Relaxed surfaces of CdMo6Se8 (R-3)

Miller indices refer to the conventional cell with roughly a = 9.8 Å, c = 11.5 Å. A slab's termination, or an adsorbate's site, needn't be the most stable one. Unless it was free, the lattice is the bulk crystal's, which may come from another functional.

A (10-11) slab (4 Cd, 24 Mo and 32 Se atoms), relaxed in RPBE with the first 30 atoms held:
60
Lattice="6.927 0 0 0.5501 13.8431 0 0 0 28.4112" pbc="T T F"
Mo 2.962 5.43 11.106
Mo 3.237 12.352 11.106
Mo 5.268 3.986 11.306
Mo 5.544 10.907 11.306
Se 1.73 1.064 11.613
Se 2.005 7.986 11.613
Se 0.857 4.536 12.342
Se 1.132 11.458 12.342
Se 5.191 1.807 12.621
Mo 3.01 3.12 12.558
Se 5.466 8.728 12.621
Mo 3.285 10.042 12.558
Se 4.292 5.306 13.321
Se 4.567 12.227 13.321
Cd 6.652 0.286 14.206
Cd 6.927 7.208 14.206
Se 2.36 2.188 15.09
Se 2.635 9.109 15.09
Se 1.461 5.687 15.79
Se 1.736 12.609 15.79
Mo 3.642 4.374 15.853
Mo 3.917 11.295 15.853
Se 5.795 2.958 16.069
Se 6.07 9.879 16.069
Se 4.922 6.43 16.798
Se 5.197 13.351 16.798
Mo 1.383 3.508 17.105
Mo 1.659 10.43 17.105
Mo 3.69 2.064 17.305
Mo 3.965 8.985 17.305
Se 2.752 2.011 8.085
Se 3.014 8.856 8.178
Se 2.031 12.102 8.558
Se 1.747 5.506 8.831
Se 6.07 2.874 9.023
Mo 3.84 4.152 8.989
Mo 4.238 10.951 9.021
Cd 0.466 0.557 9.156
Se 6.369 9.547 9.178
Se 5.184 6.143 9.844
Se 5.431 13.075 9.827
Mo 1.689 3.283 10.168
Mo 1.972 10.122 10.18
Mo 3.963 1.823 10.365
Mo 4.242 8.66 10.407
Mo 2.689 5.671 18.046
Mo 2.96 12.677 18.004
Mo 4.963 4.211 18.243
Mo 5.23 11.215 18.231
Se 1.468 1.351 18.568
Se 1.771 8.262 18.584
Se 0.833 11.79 19.233
Cd 6.186 6.936 19.256
Mo 2.812 3.342 19.422
Se 0.582 4.62 19.388
Mo 2.964 10.386 19.391
Se 4.905 1.988 19.581
Se 5.171 9.235 19.853
Se 4.188 12.481 20.233
Se 3.9 5.483 20.326

A (10-11) slab with H added as an adsorbate (4 Cd, 1 H, 24 Mo and 32 Se atoms), relaxed in RPBE with the first 31 atoms held:
61
Lattice="6.927 0 0 0.5501 13.8431 0 0 0 28.4112" pbc="T T F"
Se 2.752 2.011 6.835
Se 3.014 8.856 6.928
Se 2.031 12.102 7.308
Se 1.747 5.506 7.581
Mo 3.84 4.152 7.739
Se 6.07 2.874 7.773
Mo 4.238 10.951 7.771
Cd 0.466 0.557 7.906
Se 6.369 9.547 7.928
Se 5.184 6.143 8.594
Se 5.431 13.075 8.577
Mo 1.689 3.283 8.918
Mo 1.972 10.122 8.93
Mo 3.963 1.823 9.115
Mo 4.242 8.66 9.157
Mo 2.962 5.43 9.856
Mo 3.237 12.352 9.856
Mo 5.268 3.986 10.056
Mo 5.544 10.907 10.056
Se 1.73 1.064 10.363
Se 2.005 7.986 10.363
Se 0.857 4.536 11.092
Se 1.132 11.458 11.092
Mo 3.01 3.12 11.308
Mo 3.285 10.042 11.308
Se 5.191 1.807 11.371
Se 5.466 8.728 11.371
Se 4.292 5.306 12.071
Se 4.567 12.227 12.071
Cd 6.652 0.286 12.956
Cd 6.927 7.208 12.956
Se 2.365 2.213 13.857
Se 2.688 9.14 13.912
Se 1.764 12.664 14.527
Mo 3.638 4.396 14.614
Se 1.45 5.726 14.577
Mo 3.923 11.332 14.603
Se 5.798 2.996 14.856
Se 6.085 9.954 14.916
Se 4.844 6.533 15.498
Se 5.199 13.415 15.469
Mo 1.389 3.53 15.875
Mo 1.674 10.51 15.895
Mo 3.684 2.104 16.068
Mo 3.988 9.127 16.177
Mo 2.674 5.743 16.806
Mo 2.955 12.756 16.761
Mo 4.949 4.311 16.982
Mo 5.219 11.343 17.028
Se 1.486 1.403 17.356
Se 1.785 8.364 17.418
H 4.81 1.061 17.495
Cd 6.169 7.103 17.877
Se 0.826 11.889 18.015
Se 0.559 4.753 18.116
Mo 2.767 3.454 18.162
Mo 2.955 10.508 18.213
Se 4.962 2.225 18.528
Se 5.171 9.369 18.687
Se 4.153 12.589 19.04
Se 3.911 5.584 19.068

A (10-11) slab with H added as an adsorbate (4 Cd, 1 H, 24 Mo and 32 Se atoms), relaxed in RPBE with the first 31 atoms held:
61
Lattice="6.927 0 0 0.5501 13.8431 0 0 0 28.4112" pbc="T T F"
Se 2.752 2.011 6.835
Se 3.014 8.856 6.928
Se 2.031 12.102 7.308
Se 1.747 5.506 7.581
Mo 3.84 4.152 7.739
Se 6.07 2.874 7.773
Mo 4.238 10.951 7.771
Cd 0.466 0.557 7.906
Se 6.369 9.547 7.928
Se 5.184 6.143 8.594
Se 5.431 13.075 8.577
Mo 1.689 3.283 8.918
Mo 1.972 10.122 8.93
Mo 3.963 1.823 9.115
Mo 4.242 8.66 9.157
Mo 2.962 5.43 9.856
Mo 3.237 12.352 9.856
Mo 5.268 3.986 10.056
Mo 5.544 10.907 10.056
Se 1.73 1.064 10.363
Se 2.005 7.986 10.363
Se 0.857 4.536 11.092
Se 1.132 11.458 11.092
Mo 3.01 3.12 11.308
Mo 3.285 10.042 11.308
Se 5.191 1.807 11.371
Se 5.466 8.728 11.371
Se 4.292 5.306 12.071
Se 4.567 12.227 12.071
Cd 6.652 0.286 12.956
Cd 6.927 7.208 12.956
Se 2.393 2.254 13.892
Se 2.782 9.207 13.943
Se 1.895 12.767 14.53
Mo 3.625 4.432 14.637
Se 1.46 5.802 14.604
Mo 4.05 11.413 14.611
Se 5.774 3.035 14.894
Se 6.224 9.998 14.912
Se 5.409 13.451 15.421
Se 4.849 6.57 15.522
Mo 1.388 3.593 15.885
Mo 1.804 10.619 15.889
Mo 3.68 2.089 16.17
Mo 4.114 9.221 16.178
Mo 3.154 12.949 16.745
Mo 2.685 5.801 16.827
Mo 4.934 4.34 17.016
Mo 5.421 11.433 17.007
H 3.664 0.524 17.389
Se 1.389 1.524 17.398
Se 1.907 8.486 17.423
Cd 6.264 7.181 17.838
Se 0.997 12.023 17.984
Se 0.549 4.813 18.14
Mo 2.775 3.515 18.221
Mo 3.118 10.63 18.183
Se 4.896 2.197 18.453
Se 5.332 9.462 18.676
Se 4.388 12.665 19.008
Se 3.919 5.648 19.078

A (10-11) slab with OH added as an adsorbate (4 Cd, 1 H, 24 Mo, 1 O and 32 Se atoms), relaxed in RPBE with the first 31 atoms held:
62
Lattice="6.927 0 0 0.5501 13.8431 0 0 0 28.4112" pbc="T T F"
Se 2.752 2.011 6.835
Se 3.014 8.856 6.928
Se 2.031 12.102 7.308
Se 1.747 5.506 7.581
Mo 3.84 4.152 7.739
Se 6.07 2.874 7.773
Mo 4.238 10.951 7.771
Cd 0.466 0.557 7.906
Se 6.369 9.547 7.928
Se 5.184 6.143 8.594
Se 5.431 13.075 8.577
Mo 1.689 3.283 8.918
Mo 1.972 10.122 8.93
Mo 3.963 1.823 9.115
Mo 4.242 8.66 9.157
Mo 2.962 5.43 9.856
Mo 3.237 12.352 9.856
Mo 5.268 3.986 10.056
Mo 5.544 10.907 10.056
Se 1.73 1.064 10.363
Se 2.005 7.986 10.363
Se 0.857 4.536 11.092
Se 1.132 11.458 11.092
Mo 3.01 3.12 11.308
Mo 3.285 10.042 11.308
Se 5.191 1.807 11.371
Se 5.466 8.728 11.371
Se 4.292 5.306 12.071
Se 4.567 12.227 12.071
Cd 6.652 0.286 12.956
Cd 6.927 7.208 12.956
Se 2.352 2.215 13.841
Se 2.715 9.123 13.897
Se 1.782 12.678 14.541
Mo 3.653 4.365 14.641
Se 1.456 5.685 14.552
Mo 3.956 11.328 14.59
Se 5.828 2.981 14.841
Se 6.123 9.936 14.877
Se 4.876 6.501 15.493
Se 5.224 13.41 15.481
Mo 1.417 3.518 15.889
Mo 1.712 10.505 15.872
Mo 3.706 2.063 16.04
Mo 4.033 9.112 16.137
Mo 2.691 5.689 16.778
Mo 3.008 12.78 16.752
Mo 5.039 4.268 17.034
Mo 5.27 11.32 16.996
Se 1.532 1.411 17.399
Se 1.84 8.349 17.378
Cd 6.314 7.045 17.81
Se 0.877 11.885 17.987
Se 0.605 4.641 18.146
Se 5.056 1.945 18.156
Mo 3.012 10.491 18.177
Mo 2.965 3.357 18.346
Se 5.226 9.312 18.61
Se 3.941 5.672 18.963
Se 4.21 12.589 19
O 2.88 2.984 20.277
H 3.09 2.077 20.557

A (10-11) slab (4 Cd, 24 Mo and 32 Se atoms), relaxed in RPBE with the first 31 atoms held:
60
Lattice="6.927 0 0 0.5501 13.8431 0 0 0 28.4112" pbc="T T F"
Se 2.752 2.011 6.835
Se 3.014 8.856 6.928
Se 2.031 12.102 7.308
Se 1.747 5.506 7.581
Mo 3.84 4.152 7.739
Se 6.07 2.874 7.773
Mo 4.238 10.951 7.771
Cd 0.466 0.557 7.906
Se 6.369 9.547 7.928
Se 5.184 6.143 8.594
Se 5.431 13.075 8.577
Mo 1.689 3.283 8.918
Mo 1.972 10.122 8.93
Mo 3.963 1.823 9.115
Mo 4.242 8.66 9.157
Mo 2.962 5.43 9.856
Mo 3.237 12.352 9.856
Mo 5.268 3.986 10.056
Mo 5.544 10.907 10.056
Se 1.73 1.064 10.363
Se 2.005 7.986 10.363
Se 0.857 4.536 11.092
Se 1.132 11.458 11.092
Mo 3.01 3.12 11.308
Mo 3.285 10.042 11.308
Se 5.191 1.807 11.371
Se 5.466 8.728 11.371
Se 4.292 5.306 12.071
Se 4.567 12.227 12.071
Cd 6.652 0.286 12.956
Cd 6.927 7.208 12.956
Se 2.361 2.208 13.843
Se 2.696 9.124 13.908
Se 1.765 12.66 14.537
Mo 3.618 4.382 14.599
Se 1.438 5.722 14.588
Mo 3.938 11.324 14.605
Se 5.784 2.997 14.833
Se 6.096 9.93 14.905
Se 4.832 6.507 15.502
Se 5.207 13.413 15.512
Mo 1.384 3.512 15.875
Mo 1.685 10.497 15.887
Mo 3.689 2.08 16.076
Mo 3.999 9.107 16.162
Mo 2.671 5.715 16.809
Mo 2.979 12.756 16.759
Mo 4.943 4.268 16.984
Mo 5.242 11.321 17.02
Se 1.476 1.387 17.363
Se 1.796 8.349 17.406
Cd 6.179 7.036 17.887
Se 0.846 11.879 18.003
Se 0.564 4.687 18.133
Mo 2.806 3.403 18.18
Mo 2.976 10.493 18.197
Se 4.907 2.047 18.335
Se 5.191 9.333 18.657
Se 4.189 12.591 19.011
Se 3.907 5.546 19.067
